Relaxed structures from a DFT study of a 4-layer stack of WS2 in AbA BaB AbA BaB stacking; sites lettered from the bottom, anions in capitals

They can include metastable forms, forms that only their symmetry keeps from distorting, and reference structures, such as a clean host or a free molecule. Many lattices were held, and may come from another functional.

A free-standing sheet (8 S and 4 W atoms), relaxed in r2SCAN+rVV10:
12
Lattice="2.7482 -1.5867 0 2.7482 1.5867 0 0 0 37" pbc="T T F"
S 0 0 7.544
W 1.832 0 9.108
S 0 0 10.674
S 1.832 0 13.807
W 0 0 15.372
S 1.832 0 16.937
S 0 0 20.063
W 1.832 0 21.628
S 0 0 23.193
S 1.832 0 26.326
W 0 0 27.892
S 1.832 0 29.456

A free-standing sheet (8 S and 4 W atoms), relaxed in rev-vdW-DF2:
12
Lattice="2.7455 -1.5851 0 2.7455 1.5851 0 0 0 37" pbc="T T F"
S 0 0 7.598
W 1.83 0 9.176
S 0 0 10.756
S 1.83 0 13.813
W 0 0 15.393
S 1.83 0 16.972
S 0 0 20.028
W 1.83 0 21.607
S 0 0 23.187
S 1.83 0 26.244
W 0 0 27.824
S 1.83 0 29.402

A free-standing sheet (8 S and 4 W atoms), relaxed in optB86b-vdW:
12
Lattice="2.7439 -1.5842 0 2.7439 1.5842 0 0 0 37" pbc="T T F"
S 0 0 7.571
W 1.829 0 9.149
S 0 0 10.73
S 1.829 0 13.803
W 0 0 15.384
S 1.829 0 16.964
S 0 0 20.036
W 1.829 0 21.616
S 0 0 23.197
S 1.829 0 26.27
W 0 0 27.851
S 1.829 0 29.429

A free-standing sheet (8 S and 4 W atoms), relaxed in LDA:
12
Lattice="2.7114 -1.5654 0 2.7114 1.5654 0 0 0 37" pbc="T T F"
S 0 0 7.807
W 1.808 0 9.372
S 0 0 10.939
S 1.808 0 13.889
W 0 0 15.456
S 1.808 0 17.023
S 0 0 19.977
W 1.808 0 21.544
S 0 0 23.111
S 1.808 0 26.061
W 0 0 27.628
S 1.808 0 29.193
